Relaxed point defects in Mg3Ta2O8 (C2/c)

Each is one defect in a periodic cell, named by the atoms that it adds and removes. Nearby atoms may have rearranged, and its site needn't be the most stable one. Unless it was free, the lattice is the bulk crystal's, which may come from another functional.

Ta in place of one Mg atom (Mg23O64Ta17, charge +3), loosely relaxed in r2SCAN:
104
Lattice="-4.7634 0 -8.6043 8.8938 -8.4046 0.0708 -8.8938 -8.4046 -0.0708" pbc="T T T"
Mg -6.2 -12.273 -8.577
Mg -10.669 -8.161 -8.579
Mg -1.745 -8.157 -8.49
O -4.58 -11.443 -7.891
O -0.091 -7.26 -7.864
O -9.067 -7.243 -7.944
O -4.581 -3.138 -7.896
O -9.253 -11.775 -7.737
O -0.478 -11.754 -7.688
O -4.893 -7.554 -7.714
O -4.89 -15.903 -7.59
Ta -9.01 -5.386 -7.622
Ta -4.545 -9.584 -7.494
Ta -0.276 -5.412 -7.503
Ta -4.564 -1.327 -7.509
O -6.678 -9.609 -7.393
O -11.603 -9.415 -7.381
O -2.236 -5.414 -7.36
O -7.146 -5.191 -7.355
O -2.258 -13.807 -7.334
O -7.077 -13.619 -7.317
O 2.227 -9.601 -7.31
O -2.672 -9.362 -7.255
Ta -5.785 -14.717 -6.483
Mg -5.796 -6.339 -6.473
Mg -1.329 -2.161 -6.459
Mg -1.367 -10.564 -6.412
O -8.92 -9.361 -5.687
O -4.52 -13.618 -5.626
O -4.914 -9.61 -5.551
O 0.015 -9.408 -5.566
O -4.448 -5.191 -5.588
O -0.463 -13.819 -5.513
O 3.972 -9.607 -5.493
O -0.44 -5.405 -5.537
Ta -2.423 -13.818 -5.368
Ta 1.87 -9.727 -5.365
Ta -7.047 -9.586 -5.449
O 2.213 -7.481 -5.288
Ta -2.583 -5.385 -5.325
O -2.336 -11.776 -5.206
O -6.699 -7.553 -5.231
O -2.22 -3.349 -5.183
O -7.013 -11.444 -5.054
O -2.606 -15.665 -5.01
O 1.882 -11.535 -4.976
O -2.528 -7.242 -4.999
Mg -9.847 -8.157 -4.452
Mg -5.395 -12.275 -4.363
Mg -0.924 -8.158 -4.367
Mg -3.765 -8.665 -4.296
Mg -5.381 -4.002 -4.33
Mg 0.65 -12.942 -4.155
Mg 0.628 -4.41 -4.228
Mg 5.085 -8.715 -4.149
O 2.265 -5.378 -3.68
O -2.157 -9.558 -3.628
O -6.613 -5.377 -3.586
O -2.159 -1.122 -3.565
O -2.51 -13.461 -3.405
O -7.046 -9.226 -3.436
O 1.981 -9.185 -3.447
O -2.515 -5.04 -3.379
Ta -6.567 -7.242 -3.254
Ta -2.176 -11.395 -3.212
O -8.807 -7.083 -3.15
Ta -2.163 -2.975 -3.195
O -4.299 -11.377 -3.067
O -4.713 -7.466 -3.05
Ta 2.264 -7.181 -3.065
O -4.294 -2.953 -3.096
O -0.293 -11.645 -3.015
O 4.142 -7.425 -2.996
O 0.174 -7.242 -3.034
O -0.292 -3.224 -2.957
Mg -3.413 -14.679 -2.168
Mg -7.874 -10.442 -2.164
Mg 1.048 -10.44 -2.18
Mg -3.415 -6.281 -2.171
O 2.355 -11.629 -1.312
O -2.53 -11.379 -1.272
O -2.116 -7.467 -1.291
O -7.002 -7.243 -1.307
O 2.358 -3.239 -1.251
Ta -0.194 -15.597 -1.198
O 6.82 -7.427 -1.196
O 1.978 -7.083 -1.185
O -2.537 -2.954 -1.243
Ta -4.653 -11.396 -1.127
Ta 4.227 -11.382 -1.073
Ta -0.263 -7.243 -1.088
O -4.315 -5.042 -0.961
O 0.218 -9.227 -0.905
O 4.574 -5.057 -0.863
O -0.218 -5.378 -0.757
O 0.084 -0.789 -0.826
O -4.669 -9.557 -0.713
O 4.222 -9.528 -0.704
O -0.205 -13.796 -0.558
Mg 1.415 -4.542 -0.118
Mg 1.435 -12.814 -0.038
Mg -3.064 -8.663 -0.043
Mg 5.872 -8.718 -0.049
Mg -1.449 -4.004 -0.012

Ta in place of one Mg atom (Mg23O64Ta17, charge +2, atomic moments summing to 0.8 μB), loosely relaxed in r2SCAN:
104
Lattice="-4.7634 0 -8.6043 8.8938 -8.4046 0.0708 -8.8938 -8.4046 -0.0708" pbc="T T T"
Mg -10.656 -8.165 -8.56
Mg -6.217 -12.285 -8.527
Mg -1.742 -8.13 -8.521
O -9.041 -7.249 -7.95
O -4.588 -11.416 -7.9
O -0.097 -7.249 -7.854
O -4.568 -3.145 -7.895
O -9.28 -11.764 -7.737
O -0.457 -11.754 -7.685
O -4.886 -7.538 -7.729
O -4.755 -15.967 -7.554
Ta -8.999 -5.391 -7.605
Ta -4.545 -9.561 -7.502
Ta -0.219 -5.394 -7.47
Ta -4.541 -1.325 -7.492
O -2.229 -13.808 -7.363
O -6.684 -9.584 -7.387
O -11.574 -9.448 -7.379
O -7.128 -5.191 -7.363
O 2.233 -9.619 -7.317
O -2.67 -9.347 -7.283
O -2.232 -5.415 -7.346
O -7.131 -13.546 -7.223
Mg -5.796 -6.343 -6.472
Mg -1.378 -10.565 -6.438
Ta 3.101 -6.378 -6.411
Mg -1.318 -2.162 -6.433
O -4.464 -13.546 -5.725
O -8.922 -9.346 -5.66
O -4.908 -9.584 -5.556
O -0.015 -9.441 -5.568
O -4.464 -5.19 -5.58
O -0.468 -13.82 -5.527
O 3.966 -9.626 -5.483
O -0.468 -5.405 -5.509
Ta -2.482 -13.799 -5.403
Ta 1.845 -9.726 -5.38
Ta -7.046 -9.562 -5.441
O 2.074 -7.555 -5.317
Ta -2.592 -5.391 -5.339
O -2.311 -11.764 -5.207
O -6.706 -7.538 -5.216
O -2.239 -3.35 -5.186
O -2.6 -15.653 -5.02
O 1.867 -11.545 -4.977
O -7.004 -11.418 -5.045
O -2.552 -7.249 -4.992
Mg -5.376 -12.288 -4.414
Mg -0.937 -8.163 -4.384
Mg -9.849 -8.129 -4.421
Mg -3.777 -8.665 -4.265
Mg -5.398 -3.998 -4.327
Mg 0.631 -12.947 -4.163
Mg 5.094 -8.698 -4.175
Mg 0.643 -4.405 -4.245
O 2.276 -5.385 -3.732
O -2.167 -9.563 -3.611
O -6.631 -5.369 -3.565
O -2.168 -1.124 -3.575
O -2.514 -13.458 -3.414
O -7.033 -9.219 -3.426
O 1.981 -9.217 -3.447
O -2.515 -5.037 -3.383
Ta -2.171 -11.408 -3.205
Ta -6.583 -7.232 -3.223
Ta -2.168 -2.981 -3.201
O -4.301 -11.391 -3.077
O 0.165 -7.245 -3.059
Ta 2.267 -7.2 -3.147
O -8.801 -7.099 -3.089
O -4.3 -2.966 -3.089
O -0.291 -11.653 -3.001
O -4.725 -7.456 -3.03
O 4.147 -7.426 -3.01
O -0.292 -3.22 -2.98
Mg -3.414 -14.672 -2.169
Mg -7.877 -10.446 -2.168
Mg 1.049 -10.446 -2.173
Mg -3.414 -6.269 -2.17
O 2.357 -11.625 -1.288
O -2.528 -11.394 -1.263
O -2.104 -7.457 -1.31
O -6.993 -7.247 -1.282
O 2.355 -3.246 -1.265
O 6.813 -7.427 -1.189
O 1.973 -7.1 -1.246
O -2.529 -2.965 -1.249
Ta -0.2 -15.61 -1.116
Ta -4.659 -11.408 -1.135
Ta 4.233 -11.387 -1.066
Ta -0.245 -7.232 -1.118
O -4.312 -5.037 -0.957
O 0.206 -9.219 -0.914
O 4.575 -5.054 -0.855
O -0.198 -5.37 -0.777
O 0.082 -0.817 -0.823
O -4.661 -9.562 -0.73
O 4.233 -9.53 -0.694
O -0.211 -13.797 -0.517
Mg -3.051 -8.664 -0.074
Mg 1.433 -4.544 -0.108
Mg 1.422 -12.809 -0.021
Mg 5.866 -8.7 -0.024
Mg -1.431 -4.001 -0.014
